Relaxed structures from a DFT study of interstitial C near the interface of SiO2 on the polar faces of 4H-SiC

They can include metastable forms and reference structures, such as a clean host or a free molecule. Learned potentials proposed many of the starting structures, and made any amorphous part.

A periodic cell (C92H8O63Si120, charge +2), relaxed in r2SCAN:
283
Lattice="11.0972 0 0 -0.4268 11.089 0 -0.8096 0.6209 25.9901" pbc="T T T"
C 4.066 4.633 0.484
C 4.93 1.638 0.626
C 3.171 7.627 0.596
C 10.848 0.114 0.742
C 7.958 1.041 0.719
C 1.885 2.388 0.74
C 0.97 5.303 0.699
C 6.161 6.86 0.678
C 8.272 9.027 0.684
C 2.314 10.572 0.716
C 10.01 3.052 0.77
C 7.032 3.889 0.769
C 9.181 6.064 0.798
C 0.167 8.291 0.759
C 5.3 9.817 0.759
Si 2.758 5.847 1.117
Si 3.627 2.9 1.205
Si 7.031 10.323 1.238
Si 1.453 0.667 1.343
Si 6.593 2.173 1.327
Si 5.737 5.13 1.274
Si 7.853 7.321 1.327
Si 4.883 8.081 1.286
Si 1.881 8.831 1.252
Si 9.974 9.505 1.344
Si 4.029 11.047 1.316
Si 0.601 3.581 1.355
Si 8.738 4.315 1.371
Si -0.227 6.588 1.396
Si 9.632 1.366 1.471
C 3.62 2.894 3.15
C 2.757 5.824 3.093
C 1.46 0.68 3.241
C 6.591 2.146 3.226
C 0.617 3.613 3.247
C 5.724 5.115 3.187
C 7.88 7.317 3.222
C 4.895 8.069 3.187
C 1.868 8.845 3.151
C 9.989 9.528 3.241
C 7.029 10.312 3.175
C 4.026 11.036 3.216
C 9.598 1.389 3.315
C 8.741 4.359 3.254
C -0.214 6.583 3.27
Si 1.53 7.079 3.715
Si 3.604 9.289 3.732
Si 6.164 0.421 3.834
Si 3.176 1.178 3.825
Si 5.311 3.387 3.824
Si 2.34 4.115 3.789
Si 7.437 5.591 3.836
Si 4.436 6.352 3.815
Si 6.601 8.572 3.806
Si 0.595 10.048 3.837
Si 0.201 1.905 3.9
Si 8.297 2.632 3.872
Si 10.453 4.851 3.868
Si 9.583 7.812 3.859
Si 8.715 10.758 3.878
C 2.835 7.845 5.186
C 6.133 0.373 5.743
C 3.166 1.153 5.745
C 5.318 3.356 5.737
C 2.345 4.108 5.719
C 7.463 5.587 5.738
C 4.509 6.284 5.741
C 1.601 7.174 5.734
C 6.603 8.559 5.721
C 3.499 9.141 5.708
C 0.187 1.915 5.784
C 8.294 2.628 5.761
C 10.478 4.882 5.759
C 9.6 7.822 5.757
C 0.575 10.071 5.76
C 8.702 10.763 5.769
Si 1.456 0.707 6.412
Si 9.57 1.4 6.389
Si 6.582 2.12 6.38
Si 3.626 2.877 6.391
Si 0.64 3.633 6.388
Si 8.74 4.359 6.374
Si 5.78 5.059 6.379
Si 2.846 5.747 6.423
Si -0.258 6.598 6.405
Si 7.876 7.312 6.366
Si 4.971 7.988 6.404
Si 9.969 9.552 6.408
Si 7.007 10.271 6.402
Si 4.011 11.064 6.421
Si 1.755 8.943 6.552
C 8.739 4.354 8.247
C 7.867 7.33 8.238
C 1.473 0.676 8.297
C 9.575 1.392 8.26
C 6.582 2.116 8.26
C 3.614 2.879 8.286
C 0.646 3.631 8.261
C 5.739 5.098 8.255
C 2.76 5.841 8.286
C -0.2 6.591 8.254
C 4.886 8.061 8.269
C 1.893 8.809 8.347
C 10.004 9.54 8.288
C 7.01 10.276 8.288
C 4.023 11.004 8.289
Si 9.158 6.106 8.844
Si 7.876 0.914 8.934
Si 1.908 2.407 8.946
Si 10.04 3.103 8.868
Si 7.003 3.846 8.857
Si 4.048 4.594 8.942
Si 1.05 5.339 8.935
Si 6.177 6.817 8.911
Si 3.196 7.559 8.947
Si 8.29 9.045 8.925
Si 5.315 9.783 8.943
Si -0.673 11.273 8.931
Si 4.888 1.654 8.957
Si 0.166 8.306 8.953
Si 2.323 10.553 8.966
C 10.052 3.094 10.723
C 6.988 3.843 10.7
C 9.165 6.118 10.685
C 7.878 0.92 10.836
C 1.907 2.412 10.842
C 4.038 4.608 10.835
C 1.051 5.345 10.832
C 6.166 6.829 10.796
C 3.192 7.568 10.833
C 0.186 8.296 10.819
C 8.293 9.045 10.81
C 5.306 9.783 10.835
C 2.324 10.53 10.829
C -0.67 11.275 10.814
C 4.88 1.647 10.875
Si 8.734 4.351 11.129
Si 1.466 0.681 11.441
Si 5.775 5.089 11.414
Si -0.26 6.558 11.432
Si 7.883 7.299 11.416
Si 10.006 9.548 11.431
Si 9.585 1.427 11.482
Si 6.608 2.161 11.477
Si 3.6 2.899 11.526
Si 0.601 3.621 11.484
Si 2.764 5.841 11.483
Si 4.903 8.06 11.492
Si 1.894 8.8 11.452
Si 7.019 10.28 11.467
Si 4.023 10.999 11.51
C 8.739 4.339 12.849
C 1.475 0.679 13.286
C 5.815 5.079 13.285
C -0.287 6.534 13.323
C 7.9 7.27 13.304
C 1.876 8.797 13.314
C 10.014 9.56 13.29
C 7.019 10.279 13.346
C 6.618 2.175 13.4
C 0.563 3.627 13.426
C 2.782 5.859 13.377
C 4.918 8.054 13.422
C 4.019 10.979 13.417
C 9.583 1.453 13.45
C 3.583 2.92 13.476
Si 7.635 5.437 13.827
Si 8.353 2.88 13.911
Si 10.193 4.792 13.883
Si 1.42 7.073 13.927
Si 9.593 7.817 13.88
Si 0.616 10.048 13.916
Si 6.167 0.427 13.993
Si 3.163 1.147 13.988
Si 0.225 1.875 14.022
Si 5.347 3.412 13.989
Si 4.555 6.297 13.951
Si 6.662 8.527 13.992
Si 8.726 10.779 13.961
Si 2.244 4.195 14.07
Si 3.556 9.215 14.062
C 8.715 4.407 15.175
H 1.258 7.148 15.372
O 9.534 7.951 15.506
O 6.048 0.428 15.601
O 2.959 1.028 15.614
O 5.512 3.625 15.613
O 4.796 6.161 15.572
O 6.987 8.565 15.618
O 0.67 10.219 15.556
O 8.729 10.523 15.587
O 0.435 1.667 15.675
O 1.985 4.483 15.676
O 3.323 8.934 15.668
Si 8.482 9.013 16.167
Si 1.534 0.551 16.254
H 8.693 4.447 16.261
Si 5.184 4.911 16.551
H 10.412 1.772 17.133
Si 2.391 5.129 17.124
O 2.437 6.745 17.108
Si 3.078 8.24 17.138
Si 6.223 0.741 17.169
O 7.451 1.779 17.31
O 3.872 4.561 17.423
O 6.273 5.28 17.675
O 8.752 8.965 17.73
O 4.887 1.447 17.767
O 4.545 8.169 17.794
O 1.228 11.511 17.848
O 6.086 10.394 17.875
O 10.011 1.52 17.975
O 2.09 9.109 18.077
O 1.489 4.568 18.341
Si 8.6 2.154 18.389
O 8.722 3.776 18.511
Si 5.579 9.058 18.65
O 8.951 6.481 18.701
Si 8.389 7.982 18.96
Si 1.474 10.324 18.958
O 6.777 8.056 19.062
Si 4.557 2.21 19.166
O 2.993 2.592 19.288
Si 5.887 5.036 19.277
O 5.49 3.479 19.428
Si 8.706 5.075 19.484
O 0.052 10.014 19.644
Si 1.879 3.688 19.663
H 4.835 5.931 19.748
O 8.137 1.457 19.778
O 4.842 9.548 19.986
O 7.237 5.226 20.15
O 0.529 2.979 20.212
O 2.494 10.662 20.191
O 4.963 1.157 20.316
O 9.044 8.581 20.297
O 9.811 4.868 20.638
Si 4.049 10.756 20.68
Si 10.084 9.699 20.815
O 2.431 4.645 20.883
Si 8.661 1.17 21.272
Si -0.52 3.598 21.294
O 9.248 10.993 21.31
O 9.509 2.48 21.733
O 1.052 6.705 21.743
O -0.225 9.046 22.078
O 7.351 0.924 22.217
Si 1.642 5.25 22.165
O 4.514 10.649 22.234
O 0.399 4.227 22.503
Si 0.192 7.648 22.735
Si 5.621 11.513 23.054
O 9.962 6.81 23.19
O 2.525 5.519 23.505
O 5.225 1.561 23.83
O 1.138 7.918 24.038
O 8.813 4.472 24.092
O 4.127 3.706 24.209
O 3.947 8.189 24.25
O 2.617 1.603 24.34
O 9.765 2.044 24.308
O 5.09 5.989 24.296
O 6.692 8.241 24.264
O 2.393 10.124 24.31
O 8.711 10.376 24.322
O 6.155 10.651 24.31
O -0.004 11.245 24.305
Si 9.588 5.882 24.444
Si 3.685 5.18 24.575
Si 4.077 2.209 24.72
Si 2.446 8.564 24.723
Si 5.331 7.513 24.789
Si 7.317 9.67 24.811
Si 1.499 11.332 24.854
Si 9.63 11.633 24.856
Si 8.79 3.129 25.023
O 7.441 2.144 25.317
O -0.098 5.65 25.268
O 8.563 6.777 25.348
H 0.994 3.023 25.634
H 6.254 4.497 25.663
H -0.69 8.857 25.654
H 4.464 10.452 25.655

A periodic cell (C92H8O63Si120, charge +2), relaxed in r2SCAN:
283
Lattice="11.0972 0 0 -0.4268 11.089 0 -0.8096 0.6209 25.9901" pbc="T T T"
C 4.065 4.633 0.479
C 4.933 1.639 0.628
C 3.175 7.624 0.595
C 10.853 0.111 0.746
C 7.965 1.044 0.719
C 1.887 2.383 0.743
C 0.97 5.3 0.701
C 6.173 6.859 0.659
C 8.28 9.026 0.68
C 5.311 9.828 0.741
C 2.32 10.56 0.732
C 10.014 3.051 0.771
C 7.038 3.887 0.759
C 9.19 6.065 0.799
C 0.18 8.286 0.779
Si 2.751 5.848 1.117
Si 3.628 2.898 1.204
Si 5.742 5.13 1.245
Si 4.896 8.089 1.243
Si 7.042 10.325 1.232
Si 6.596 2.175 1.324
Si 7.862 7.321 1.32
Si 1.891 8.817 1.294
Si 9.984 9.499 1.35
Si 4.035 11.046 1.318
Si 1.46 0.66 1.351
Si 0.604 3.579 1.358
Si 8.742 4.317 1.368
Si -0.22 6.584 1.418
Si 9.638 1.366 1.473
C 2.744 5.825 3.094
C 4.929 8.086 3.137
C 1.47 0.67 3.245
C 6.592 2.155 3.225
C 3.621 2.89 3.152
C 0.617 3.609 3.249
C 5.733 5.115 3.171
C 7.887 7.32 3.218
C 1.891 8.812 3.199
C 10.001 9.521 3.244
C 7.043 10.319 3.173
C 4.041 11.031 3.217
C 9.604 1.391 3.317
C 8.734 4.359 3.251
C -0.204 6.573 3.28
Si 4.433 6.353 3.685
Si 3.602 9.287 3.732
Si 6.176 0.429 3.83
Si 3.186 1.167 3.829
Si 5.306 3.392 3.816
Si 2.337 4.113 3.79
Si 7.442 5.6 3.826
Si 1.528 7.077 3.845
Si 6.62 8.582 3.793
Si 0.615 10.031 3.849
Si 0.211 1.897 3.902
Si 8.3 2.634 3.871
Si 10.446 4.848 3.873
Si 9.596 7.8 3.868
Si 8.734 10.757 3.877
C 3.599 7.661 5.179
C 6.169 0.409 5.739
C 3.198 1.127 5.749
C 5.295 3.419 5.734
C 2.338 4.101 5.72
C 7.427 5.614 5.732
C 4.395 6.486 5.706
C 6.639 8.588 5.723
C 3.627 9.113 5.712
C 0.206 1.891 5.784
C 8.288 2.627 5.76
C 10.423 4.837 5.762
C 1.427 7.041 5.763
C 9.584 7.809 5.762
C 0.619 10.03 5.759
C 8.737 10.764 5.768
Si 1.478 0.664 6.408
Si 9.583 1.4 6.388
Si 6.583 2.152 6.38
Si 3.613 2.878 6.393
Si 0.618 3.615 6.385
Si 8.715 4.35 6.375
Si 5.768 5.11 6.394
Si 2.652 5.787 6.428
Si -0.273 6.554 6.393
Si 7.892 7.328 6.372
Si 1.798 8.768 6.427
Si 10.002 9.532 6.403
Si 7.048 10.307 6.404
Si 4.074 11.053 6.421
Si 5.081 8.129 6.534
C 8.721 4.358 8.249
C 7.861 7.334 8.246
C 1.478 0.668 8.292
C 9.576 1.394 8.258
C 6.574 2.128 8.258
C 3.609 2.88 8.285
C 0.639 3.627 8.26
C 5.715 5.125 8.251
C 2.757 5.839 8.29
C -0.226 6.576 8.261
C 4.9 8.069 8.334
C 1.907 8.794 8.285
C 10.01 9.536 8.283
C 7.018 10.285 8.292
C 4.035 11.003 8.289
Si 7.878 0.926 8.934
Si 1.902 2.399 8.941
Si 10.033 3.106 8.867
Si 6.993 3.853 8.855
Si 4.028 4.598 8.942
Si 1.033 5.339 8.938
Si 9.154 6.109 8.855
Si 6.187 6.822 8.943
Si 3.177 7.562 8.949
Si 0.18 8.296 8.926
Si 8.3 9.049 8.927
Si 2.322 10.526 8.936
Si -0.668 11.269 8.924
Si 4.881 1.656 8.957
Si 5.327 9.807 8.974
C 10.047 3.097 10.722
C 6.978 3.85 10.698
C 9.156 6.12 10.695
C 7.876 0.926 10.837
C 1.904 2.41 10.838
C 4.035 4.609 10.835
C 1.048 5.343 10.834
C 6.167 6.828 10.814
C 3.191 7.568 10.835
C 0.191 8.296 10.804
C 8.294 9.046 10.813
C 2.326 10.523 10.812
C -0.671 11.276 10.809
C 4.876 1.648 10.875
C 5.311 9.788 10.852
Si 8.728 4.354 11.13
Si 1.468 0.676 11.431
Si 5.768 5.089 11.423
Si -0.262 6.561 11.428
Si 7.884 7.301 11.428
Si 1.892 8.801 11.447
Si 10.011 9.547 11.424
Si 9.585 1.428 11.48
Si 6.603 2.163 11.477
Si 3.595 2.899 11.525
Si 0.599 3.62 11.482
Si 2.761 5.842 11.484
Si 4.9 8.061 11.5
Si 7.024 10.284 11.474
Si 4.017 11 11.509
C 8.733 4.338 12.85
C 1.475 0.678 13.28
C 5.812 5.079 13.292
C -0.289 6.535 13.321
C 7.899 7.271 13.313
C 1.875 8.797 13.311
C 10.015 9.56 13.286
C 9.582 1.453 13.448
C 6.615 2.176 13.401
C 0.561 3.626 13.424
C 2.78 5.86 13.378
C 4.917 8.055 13.427
C 7.02 10.281 13.351
C 4.015 10.98 13.417
C 3.579 2.921 13.476
Si 7.633 5.437 13.832
Si 8.351 2.878 13.913
Si 10.191 4.792 13.88
Si 1.418 7.074 13.925
Si 9.594 7.818 13.883
Si 0.616 10.048 13.913
Si 6.164 0.428 13.993
Si 3.16 1.147 13.987
Si 0.225 1.874 14.018
Si 5.343 3.412 13.992
Si 4.552 6.298 13.955
Si 6.661 8.529 13.998
Si 8.728 10.779 13.961
Si 2.242 4.196 14.069
Si 3.551 9.216 14.063
C 8.716 4.407 15.176
H 1.257 7.15 15.37
O 9.537 7.955 15.508
O 6.043 0.43 15.601
O 2.957 1.029 15.612
O 5.507 3.624 15.616
O 4.792 6.161 15.576
O 6.988 8.57 15.623
O 0.669 10.219 15.553
O 8.734 10.525 15.587
O 0.434 1.666 15.67
O 1.982 4.483 15.675
O 3.318 8.936 15.668
Si 8.486 9.017 16.169
Si 1.532 0.55 16.252
H 8.697 4.447 16.262
Si 5.179 4.91 16.555
H 10.41 1.778 17.126
Si 2.386 5.129 17.123
O 2.433 6.745 17.108
Si 3.074 8.24 17.139
Si 6.22 0.744 17.168
O 7.45 1.78 17.308
O 3.866 4.561 17.425
O 6.269 5.279 17.678
O 8.753 8.97 17.732
O 4.886 1.454 17.765
O 4.542 8.17 17.793
O 1.225 11.51 17.846
O 6.08 10.399 17.877
O 10.011 1.527 17.97
O 2.087 9.109 18.079
O 1.483 4.567 18.339
Si 8.599 2.157 18.386
O 8.717 3.78 18.509
Si 5.575 9.06 18.65
O 8.948 6.485 18.701
Si 8.386 7.985 18.961
Si 1.471 10.325 18.958
O 6.774 8.06 19.061
Si 4.553 2.212 19.166
O 2.988 2.591 19.288
Si 5.883 5.037 19.28
O 5.484 3.482 19.435
Si 8.703 5.078 19.483
O 0.048 10.016 19.644
Si 1.874 3.687 19.661
O 8.139 1.46 19.775
H 4.832 5.935 19.75
O 4.837 9.546 19.987
O 0.524 2.979 20.212
O 7.234 5.229 20.151
O 2.49 10.664 20.191
O 4.961 1.157 20.313
O 9.04 8.583 20.299
O 9.809 4.869 20.636
Si 4.046 10.757 20.68
Si 10.081 9.701 20.816
O 2.427 4.647 20.879
Si 8.66 1.173 21.27
Si -0.524 3.6 21.294
O 9.246 10.996 21.31
O 9.505 2.483 21.734
O 1.048 6.708 21.739
O -0.228 9.049 22.078
O 7.348 0.929 22.213
Si 1.638 5.253 22.16
O 4.512 10.652 22.234
O 0.397 4.229 22.501
Si 0.189 7.649 22.733
Si 5.621 11.515 23.053
O 9.96 6.81 23.189
O 2.523 5.522 23.498
O 5.227 1.56 23.835
O 1.136 7.917 24.035
O 8.817 4.471 24.093
O 4.116 3.702 24.204
O 3.945 8.182 24.247
O 6.695 8.242 24.247
O 9.772 2.042 24.311
O 5.09 5.984 24.285
O 2.397 10.12 24.314
O 8.717 10.376 24.319
O 6.162 10.652 24.305
O 0.001 11.238 24.315
O 2.617 1.594 24.353
Si 9.588 5.885 24.446
Si 3.681 5.178 24.567
Si 4.076 2.206 24.722
Si 2.443 8.56 24.722
Si 5.336 7.51 24.77
Si 7.324 9.669 24.805
Si 1.502 11.322 24.869
Si 9.635 11.63 24.861
Si 8.796 3.129 25.024
O 7.445 2.146 25.317
O -0.1 5.654 25.27
O 8.558 6.775 25.346
H 0.995 3.016 25.637
H 4.478 10.481 25.638
H 6.261 4.492 25.653
H -0.659 8.852 25.674

A periodic cell (C92H8O63Si120, charge +2), relaxed in r2SCAN:
283
Lattice="11.0972 0 0 -0.4268 11.089 0 -0.8096 0.6209 25.9901" pbc="T T T"
C 4.069 4.622 0.475
C 4.936 1.626 0.621
C 3.179 7.613 0.597
C 10.859 0.099 0.736
C 7.971 1.03 0.698
C 1.893 2.37 0.734
C 7.046 3.873 0.739
C 0.977 5.287 0.688
C 6.167 6.851 0.667
C 8.287 9.013 0.67
C 2.325 10.549 0.73
C 10.022 3.037 0.758
C 9.194 6.05 0.779
C 0.19 8.277 0.775
C 5.31 9.806 0.754
Si 2.757 5.838 1.116
Si 3.632 2.888 1.199
Si 5.751 5.112 1.239
Si 7.045 10.315 1.213
Si 1.466 0.649 1.346
Si 6.604 2.161 1.307
Si 0.612 3.566 1.348
Si 7.868 7.305 1.301
Si 4.885 8.072 1.284
Si 1.902 8.807 1.301
Si 9.991 9.489 1.341
Si 4.038 11.035 1.322
Si 8.749 4.301 1.351
Si -0.216 6.571 1.396
Si 9.643 1.352 1.461
C 3.624 2.887 3.141
C 2.747 5.826 3.081
C 7.047 10.311 3.146
C 1.475 0.658 3.238
C 6.604 2.137 3.207
C 0.625 3.597 3.239
C 8.745 4.343 3.235
C 5.745 5.087 3.15
C 7.897 7.3 3.192
C 4.89 8.057 3.195
C 1.908 8.794 3.204
C 10.008 9.512 3.236
C 4.041 11.03 3.214
C 9.61 1.377 3.306
C -0.21 6.558 3.26
Si 4.447 6.294 3.727
Si 6.635 8.57 3.741
Si 6.18 0.418 3.821
Si 3.187 1.171 3.828
Si 5.317 3.366 3.803
Si 2.343 4.112 3.789
Si 7.45 5.579 3.81
Si 1.504 7.06 3.812
Si 9.6 7.793 3.85
Si 3.601 9.309 3.806
Si 0.216 1.885 3.893
Si 8.306 2.62 3.858
Si 10.453 4.832 3.861
Si 0.623 10.019 3.851
Si 8.735 10.744 3.866
C 4.452 6.272 5.641
C 6.175 0.405 5.731
C 3.189 1.161 5.747
C 5.319 3.356 5.718
C 2.346 4.119 5.72
C 7.451 5.584 5.72
C 1.503 7.065 5.725
C 9.606 7.799 5.745
C 6.655 8.566 5.653
C 3.623 9.286 5.737
C 0.205 1.889 5.779
C 8.302 2.622 5.751
C 10.449 4.842 5.752
C 0.63 10.022 5.761
C 8.726 10.748 5.764
Si 4.937 8.009 5.996
Si 5.747 5.071 6.315
Si -0.206 6.567 6.349
Si 7.901 7.307 6.317
Si 1.483 0.664 6.39
Si 9.584 1.39 6.368
Si 6.594 2.125 6.355
Si 3.615 2.888 6.367
Si 0.642 3.62 6.364
Si 8.739 4.347 6.351
Si 2.759 5.838 6.352
Si 1.905 8.784 6.365
Si 10.013 9.527 6.38
Si 7.017 10.279 6.367
Si 4.048 11.027 6.365
C 5.231 7.723 7.835
C 9.576 1.392 8.249
C 8.738 4.35 8.239
C 5.736 5.049 8.221
C -0.195 6.583 8.238
C 7.923 7.325 8.214
C 1.467 0.681 8.289
C 6.581 2.109 8.251
C 3.601 2.914 8.278
C 0.643 3.629 8.251
C 2.766 5.865 8.279
C 1.848 8.829 8.274
C 9.983 9.546 8.274
C 6.991 10.273 8.286
C 4 11.082 8.282
C 4.534 8.411 8.633
Si 7.017 3.814 8.842
Si 9.206 6.092 8.831
Si 7.889 0.928 8.923
Si 4.867 1.71 8.95
Si 1.902 2.409 8.932
Si 10.042 3.103 8.855
Si 4.028 4.618 8.937
Si 1.044 5.332 8.918
Si 6.364 6.636 8.915
Si 0.141 8.314 8.911
Si 8.287 9.051 8.922
Si 2.301 10.553 8.937
Si -0.672 11.274 8.915
Si 2.918 7.545 9.059
Si 5.319 10.06 9.067
C 10.046 3.101 10.716
C 6.98 3.852 10.69
C 9.158 6.124 10.678
C 7.875 0.932 10.835
C 1.901 2.419 10.838
C 4.028 4.623 10.839
C 1.044 5.348 10.829
C 6.16 6.836 10.763
C 0.176 8.306 10.801
C 8.283 9.055 10.811
C 2.319 10.534 10.823
C -0.676 11.283 10.808
C 4.87 1.669 10.879
C 3.146 7.569 10.897
C 5.309 9.834 10.903
Si 8.73 4.357 11.123
Si 1.458 0.691 11.436
Si 5.762 5.088 11.414
Si -0.265 6.567 11.424
Si 7.887 7.309 11.413
Si 10.003 9.558 11.425
Si 9.584 1.437 11.479
Si 6.601 2.172 11.478
Si 3.587 2.913 11.529
Si 0.594 3.626 11.48
Si 2.743 5.828 11.514
Si 4.891 8.074 11.488
Si 1.858 8.828 11.476
Si 7.039 10.303 11.497
Si 3.993 11.036 11.538
C 8.73 4.347 12.844
C 1.466 0.69 13.287
C 5.808 5.091 13.281
C -0.295 6.544 13.317
C 7.89 7.279 13.297
C 1.859 8.811 13.332
C 10.006 9.571 13.288
C 6.611 2.186 13.402
C 0.555 3.636 13.426
C 2.771 5.865 13.399
C 4.913 8.063 13.412
C 7.018 10.293 13.364
C 4.005 10.997 13.435
C 9.576 1.463 13.452
C 3.573 2.933 13.483
Si 7.629 5.445 13.824
Si 8.347 2.89 13.911
Si 10.185 4.802 13.878
Si 1.405 7.082 13.938
Si 9.586 7.827 13.876
Si 0.602 10.065 13.927
Si 6.16 0.441 14.002
Si 3.148 1.163 14.002
Si 0.217 1.887 14.024
Si 5.339 3.423 13.991
Si 4.548 6.306 13.954
Si 6.658 8.537 13.994
Si 8.725 10.791 13.972
Si 2.232 4.201 14.084
Si 3.545 9.227 14.066
C 8.708 4.42 15.171
H 1.234 7.156 15.382
O 9.525 7.955 15.501
O 6.043 0.439 15.607
O 2.944 1.046 15.625
O 5.511 3.643 15.612
O 4.803 6.177 15.572
O 6.982 8.57 15.617
O 0.655 10.235 15.565
O 8.73 10.527 15.596
O 0.424 1.681 15.677
O 1.966 4.486 15.687
O 3.325 8.937 15.668
Si 8.478 9.017 16.172
Si 1.519 0.566 16.267
H 8.686 4.462 16.257
Si 5.183 4.927 16.555
H 10.411 1.8 17.14
Si 2.383 5.138 17.131
O 2.432 6.754 17.103
Si 3.077 8.247 17.143
Si 6.223 0.744 17.177
O 7.45 1.784 17.311
O 3.867 4.574 17.417
O 6.271 5.294 17.678
O 8.749 8.964 17.732
O 4.885 1.445 17.772
O 4.545 8.173 17.794
O 1.643 0.433 17.858
O 6.09 10.394 17.871
O 10.009 1.528 17.975
O 2.091 9.124 18.073
O 1.485 4.58 18.348
Si 8.597 2.159 18.394
O 8.716 3.782 18.508
O 8.948 6.485 18.702
Si 5.577 9.062 18.653
Si 8.385 7.984 18.967
Si 1.469 10.331 18.964
O 6.772 8.059 19.065
Si 4.554 2.214 19.168
O 2.991 2.601 19.276
Si 5.887 5.041 19.282
O 5.491 3.483 19.417
Si 8.707 5.078 19.486
O 0.048 10.007 19.643
Si 1.878 3.692 19.667
O 8.135 1.458 19.778
H 4.833 5.932 19.755
O 4.835 9.559 19.982
O 0.529 2.98 20.211
O 7.237 5.229 20.153
O 2.489 10.67 20.195
O 4.956 1.167 20.322
O 9.037 8.586 20.301
O 9.816 4.87 20.634
Si 4.045 10.764 20.687
Si 10.083 9.699 20.821
O 2.437 4.646 20.882
Si 8.661 1.173 21.274
Si -0.518 3.601 21.296
O 9.253 11 21.307
O 9.506 2.486 21.727
O 1.059 6.709 21.735
O -0.226 9.044 22.077
O 7.351 0.924 22.214
Si 1.647 5.256 22.164
O 4.516 10.652 22.235
O 0.404 4.23 22.498
Si 0.196 7.645 22.734
Si 5.625 11.511 23.06
O 9.969 6.797 23.176
O 2.529 5.528 23.498
O 5.233 1.559 23.836
O 1.137 7.914 24.037
O 8.833 4.454 24.075
O 4.102 3.692 24.191
O 3.945 8.168 24.241
O 6.694 8.23 24.25
O 2.619 1.579 24.345
O 9.787 2.026 24.297
O 5.094 5.973 24.291
O 2.408 10.11 24.313
O 8.719 10.365 24.306
O 6.163 10.639 24.304
O 0.008 11.215 24.31
Si 9.599 5.868 24.432
Si 3.684 5.17 24.57
Si 4.074 2.199 24.72
Si 2.449 8.551 24.728
Si 5.333 7.501 24.779
Si 7.329 9.656 24.8
Si 1.507 11.308 24.869
Si 9.643 11.614 24.853
Si 8.811 3.114 25.011
O 7.46 2.13 25.298
O -0.089 5.637 25.256
O 8.568 6.759 25.327
H 1.001 3.002 25.629
H 6.273 4.475 25.634
H -0.641 8.852 25.67
H 4.461 10.436 25.651
